Relaxed point defects in GeAs4Se8 (F-43m)

Each is one defect in a periodic cell, named by the atoms that it adds and removes. Nearby atoms may have rearranged, and its site needn't be the most stable one. Unless it was free, the lattice is the bulk crystal's, which may come from another functional.

As in place of one Se atom (As17Ge4Se31, charge -1), loosely relaxed in r2SCAN:
52
Lattice="0 11.0619 0 -11.0619 0 0 0 0 11.0619" pbc="T T T"
As -1.307 6.778 1.241
As -4.285 9.752 1.238
As -6.772 1.277 1.264
Se -4.237 1.281 1.27
Se -6.882 4.178 1.306
Se -1.315 4.216 1.292
As -9.789 4.287 1.267
Se -9.781 6.824 1.273
Se -4.174 6.888 1.335
Se -6.845 9.747 1.291
Se -1.36 9.698 1.342
Se -9.71 1.352 1.394
Se -1.408 6.878 4.147
Se -4.18 9.647 4.142
Se -6.92 1.337 4.169
Se -1.31 1.281 4.227
Se -9.723 4.139 4.173
Se -9.776 9.75 4.226
As -1.278 9.776 4.243
As -9.808 1.256 4.296
As -6.711 4.345 4.33
Se -4.191 4.283 4.253
Se -6.773 6.866 4.253
As -4.207 6.851 4.393
Ge -0.012 5.544 5.522
Ge -5.515 11.043 5.514
As -1.312 1.228 6.779
Se -9.783 1.277 6.819
As -4.19 4.409 6.845
As -6.651 6.868 6.845
Se -1.332 9.726 6.821
As -9.827 9.751 6.778
Se -4.157 1.285 6.927
Se -1.366 4.152 6.88
Se -6.79 4.269 6.852
Se -9.77 6.903 6.932
As -4.153 6.907 6.88
Se -6.908 9.693 6.876
Se -6.824 1.291 9.747
Se -1.399 1.346 9.695
Se -4.169 4.125 9.663
Se -9.772 4.237 9.75
Se -1.308 6.814 9.747
Se -6.935 6.89 9.665
Se -9.711 9.662 9.694
Se -4.246 9.752 9.744
As -4.286 1.226 9.758
As -1.277 4.249 9.776
As -9.832 6.773 9.76
As -6.813 9.785 9.776
Ge -5.514 5.545 11.003
Ge -11.046 0.013 11.052

As in place of one Ge atom (As17Ge3Se32, charge +1), relaxed in r2SCAN:
52
Lattice="0 11.0619 0 -11.0619 0 0 0 0 11.0619" pbc="T T T"
As -6.764 1.285 1.272
Se -4.247 1.305 1.294
Se -6.883 4.18 1.349
Se -1.307 4.237 1.305
As -9.779 4.3 1.271
Se -9.758 6.818 1.295
As -1.275 6.761 1.276
Se -1.34 9.724 1.341
Se -6.827 9.756 1.307
As -4.302 9.789 1.275
Se -9.719 1.346 1.381
Se -4.171 6.892 1.396
Se -1.295 1.306 4.247
Se -6.926 1.365 4.162
Se -9.699 4.137 4.162
Se -4.23 4.242 4.229
Se -6.82 6.833 4.229
Se -1.394 6.893 4.167
Se -4.171 9.67 4.168
Se -9.757 9.767 4.244
As -9.794 1.27 4.295
As -6.787 4.274 4.263
As -4.276 6.785 4.274
As -1.273 9.791 4.297
Ge -5.516 0.022 5.514
Ge -11.042 5.549 5.514
Se -9.755 1.31 6.803
As -1.272 1.284 6.768
Se -6.834 4.228 6.833
As -4.266 4.274 6.789
As -6.788 6.796 6.79
Se -4.23 6.833 6.819
As -9.779 9.792 6.764
Se -1.308 9.757 6.825
Se -4.166 1.364 6.928
Se -1.349 4.181 6.883
Se -9.699 6.898 6.927
Se -6.883 9.714 6.883
Se -1.378 1.343 9.712
Se -4.165 4.138 9.695
Se -6.925 6.897 9.695
Se -9.721 9.687 9.715
Se -6.804 1.31 9.754
As -4.299 1.269 9.789
Se -9.753 4.257 9.751
As -1.271 4.301 9.773
As -9.793 6.763 9.79
Se -1.296 6.819 9.757
As -6.762 9.792 9.775
Se -4.244 9.766 9.756
Ge -5.514 5.548 11.042
As -11.056 0.01 11.055

As in place of one Ge atom (As17Ge3Se32, charge -1), loosely relaxed in r2SCAN:
52
Lattice="0 11.0619 0 -11.0619 0 0 0 0 11.0619" pbc="T T T"
As -6.848 1.285 1.237
As -9.781 4.214 1.236
As -1.202 6.797 1.202
As -4.264 9.866 1.201
Se -4.214 1.332 1.25
Se -6.904 4.16 1.338
Se -1.308 4.238 1.304
Se -9.733 6.839 1.253
Se -6.82 9.756 1.305
Se -1.259 9.795 1.269
Se -4.182 6.88 1.37
Se -9.633 1.413 1.712
Se -1.252 1.33 4.212
Se -6.919 1.393 4.193
Se -9.673 4.143 4.192
Se -4.216 4.244 4.215
Se -6.82 6.848 4.215
Se -1.368 6.881 4.177
Se -4.181 9.697 4.177
Se -9.733 9.81 4.221
As -9.774 1.291 4.311
As -6.788 4.275 4.266
As -4.267 6.796 4.262
As -1.201 9.866 4.257
Ge -5.529 0.028 5.528
Ge -11.036 5.535 5.529
Se -6.839 4.225 6.837
As -4.269 4.278 6.788
As -6.786 6.795 6.789
Se -4.216 6.849 6.819
As -9.783 9.826 6.85
Se -1.309 9.757 6.822
As -1.242 1.284 6.852
Se -4.195 1.393 6.92
Se -1.34 4.162 6.903
Se -9.673 6.869 6.922
Se -6.902 9.725 6.903
Se -9.788 1.279 7.055
Se -1.711 1.421 9.626
Se -9.641 9.355 9.642
Se -4.194 4.145 9.667
Se -1.253 6.844 9.733
Se -6.919 6.869 9.668
Se -4.218 9.812 9.731
Se -7.054 1.279 9.785
As -4.304 1.294 9.767
Se -9.786 4.012 9.783
As -1.241 4.213 9.772
As -9.772 6.755 9.769
As -6.846 9.828 9.774
As -10.944 0.108 10.956
Ge -5.53 5.534 11.035

Ge in place of one Se atom (As16Ge5Se31, charge -2), loosely relaxed in r2SCAN:
52
Lattice="0 11.0619 0 -11.0619 0 0 0 0 11.0619" pbc="T T T"
Ge -5.519 5.539 0.056
As -7.089 1.22 1.24
As -9.84 3.97 1.239
Se -4.086 1.32 1.3
Se -1.295 4.151 1.303
As -1.126 6.801 1.299
Se -9.738 6.975 1.304
Se -1.373 9.684 1.314
Se -6.908 9.764 1.303
As -4.257 9.932 1.295
Ge -9.638 1.419 1.416
Se -6.894 4.164 1.395
Se -4.18 6.876 1.427
As -9.836 1.223 3.971
Se -9.757 9.781 4.15
Se -1.277 1.301 4.152
Se -6.942 1.412 4.166
Se -9.645 4.118 4.168
As -6.817 4.24 4.206
Se -4.224 4.233 4.215
Se -6.824 6.833 4.215
Se -1.341 6.867 4.161
Se -4.191 9.716 4.16
As -1.242 9.817 4.243
As -4.279 6.778 4.253
Ge -5.531 0.08 5.504
Ge -10.977 5.528 5.506
As -1.138 1.302 6.812
Se -6.841 4.217 6.826
As -4.292 4.236 6.768
As -6.823 6.767 6.768
Se -4.233 6.823 6.815
Se -1.275 9.785 6.808
As -9.755 9.921 6.808
Se -4.227 1.429 6.889
Se -1.303 4.166 6.872
Se -9.626 6.831 6.89
Se -6.893 9.754 6.869
Se -9.759 1.3 6.951
Se -1.429 1.311 9.634
Se -9.747 9.629 9.636
Se -4.184 4.147 9.729
Se -6.911 6.875 9.729
Se -6.892 1.301 9.786
Se -9.755 4.164 9.786
As -1.239 4.263 9.792
Se -1.253 6.809 9.785
As -6.797 9.817 9.793
Se -4.25 9.803 9.782
As -4.262 1.311 9.928
As -9.744 6.796 9.932
Ge -11.048 0.012 11.023

Ge in place of one Se atom (As16Ge5Se31, charge -1, atomic moments summing to 0.6 μB), loosely relaxed in r2SCAN:
52
Lattice="0 11.0619 0 -11.0619 0 0 0 0 11.0619" pbc="T T T"
Ge -11.033 0.026 0.03
As -6.979 1.267 1.206
As -9.791 4.078 1.206
Se -4.104 1.292 1.29
Se -6.922 4.136 1.326
Se -1.28 4.151 1.305
As -1.183 6.788 1.28
Se -9.767 6.954 1.291
Se -1.398 9.66 1.312
Se -6.907 9.778 1.304
As -4.27 9.875 1.279
Se -4.191 6.867 1.401
Ge -9.584 1.474 1.48
As -9.822 1.236 4.002
Se -6.923 1.406 4.135
Se -9.652 4.135 4.136
Se -1.273 1.313 4.173
Se -4.215 4.236 4.217
Se -6.822 6.844 4.217
Se -1.362 6.871 4.169
Se -4.187 9.696 4.168
Se -9.745 9.785 4.173
As -6.81 4.248 4.252
As -4.277 6.781 4.28
As -1.241 9.817 4.29
Ge -5.538 0.062 5.503
Ge -10.994 5.521 5.505
As -1.124 1.304 6.811
Se -6.84 4.218 6.827
As -4.273 4.24 6.768
As -6.818 6.786 6.768
Se -4.222 6.836 6.815
Se -1.284 9.774 6.825
As -9.754 9.934 6.811
Se -4.221 1.405 6.909
Se -1.305 4.152 6.876
Se -9.652 6.839 6.91
Se -6.907 9.752 6.874
Se -9.75 1.308 6.997
Se -1.429 1.304 9.691
Se -4.178 4.121 9.708
Se -6.936 6.879 9.709
Se -9.754 9.63 9.692
Se -6.869 1.31 9.756
Se -9.748 4.189 9.757
As -1.242 4.244 9.797
Se -1.291 6.803 9.766
As -6.816 9.816 9.798
Se -4.256 9.766 9.765
As -4.241 1.255 9.876
As -9.802 6.818 9.878
Ge -5.522 5.532 11.058

Ge in place of one As atom (As15Ge5Se32, charge +1), relaxed in r2SCAN:
52
Lattice="0 11.0619 0 -11.0619 0 0 0 0 11.0619" pbc="T T T"
Ge -5.544 5.51 0.097
As -6.819 1.221 1.205
As -9.839 4.232 1.205
As -1.254 6.781 1.246
As -4.278 9.801 1.245
Se -4.246 1.288 1.274
Se -1.327 4.197 1.273
Se -9.768 6.81 1.274
Se -6.859 9.73 1.273
Se -1.378 9.677 1.349
Se -9.726 1.331 1.367
Se -6.911 4.143 1.537
Se -4.19 6.868 1.469
Se -6.893 1.56 4.116
Se -9.498 4.161 4.119
Se -1.306 6.836 4.145
Se -4.222 9.749 4.145
As -9.84 1.217 4.216
Se -1.313 1.264 4.198
Se -9.79 9.743 4.198
Ge -6.762 4.289 4.337
Se -4.232 4.256 4.265
Se -6.8 6.821 4.261
As -4.253 6.805 4.314
As -1.285 9.769 4.265
Ge -5.531 0.119 5.508
Ge -10.937 5.525 5.508
Se -9.756 1.3 6.797
As -1.244 1.256 6.784
Se -1.293 4.166 6.836
As -4.241 4.301 6.839
As -6.759 6.808 6.836
Se -1.309 9.746 6.833
As -9.796 9.815 6.784
Se -6.891 9.763 6.836
Se -4.17 1.424 6.921
Se -6.811 4.241 6.874
Se -9.63 6.885 6.92
Se -4.192 6.863 6.86
Se -6.845 1.274 9.728
Se -1.418 1.335 9.675
Se -9.784 4.212 9.727
Se -1.305 6.824 9.741
Se -9.719 9.639 9.676
Se -4.235 9.751 9.741
As -4.274 1.24 9.795
Se -4.221 4.115 9.757
As -1.276 4.267 9.764
As -9.815 6.78 9.795
Se -6.942 6.833 9.758
As -6.794 9.783 9.766
Ge -0.022 11.034 11.025

Ge in place of one As atom (As15Ge5Se32, charge -1), relaxed in r2SCAN:
52
Lattice="0 11.0619 0 -11.0619 0 0 0 0 11.0619" pbc="T T T"
As -6.776 1.27 1.274
Se -4.222 1.298 1.293
Se -6.882 4.173 1.332
Se -1.297 4.23 1.312
As -9.786 4.275 1.275
Se -9.756 6.835 1.297
As -1.262 6.792 1.281
Se -6.828 9.758 1.315
As -4.267 9.79 1.28
Se -9.698 1.362 1.398
Se -4.175 6.887 1.381
Se -1.347 9.71 1.352
Se -6.896 1.318 4.163
Se -1.272 1.318 4.234
Se -9.734 4.155 4.165
Ge -6.861 4.184 4.2
Se -4.191 4.215 4.223
As -4.342 6.72 4.232
Se -6.847 6.858 4.212
Se -1.403 6.927 4.172
Se -4.128 9.651 4.171
Se -9.736 9.785 4.233
As -9.788 1.27 4.275
As -1.258 9.796 4.273
Ge -0.017 5.552 5.514
Ge -5.5 11.037 5.515
As -4.325 4.231 6.736
As -6.829 6.72 6.727
Se -9.741 1.315 6.824
As -1.25 1.285 6.787
Se -4.261 6.785 6.783
As -9.764 9.812 6.786
Se -1.289 9.766 6.833
Se -4.153 1.335 6.92
Se -6.85 4.2 6.889
Se -1.344 4.187 6.915
Se -9.717 6.898 6.918
Se -6.87 9.715 6.915
Se -1.385 1.361 9.701
Se -4.135 4.141 9.712
Se -6.917 6.921 9.714
Se -9.696 9.674 9.701
Se -6.815 1.313 9.766
As -4.276 1.272 9.8
Se -9.75 4.245 9.769
As -1.266 4.286 9.783
As -9.784 6.782 9.804
Se -1.285 6.829 9.764
As -6.776 9.798 9.783
Se -4.229 9.773 9.764
Ge -11.044 0.014 11.048
Ge -5.522 5.533 11.027
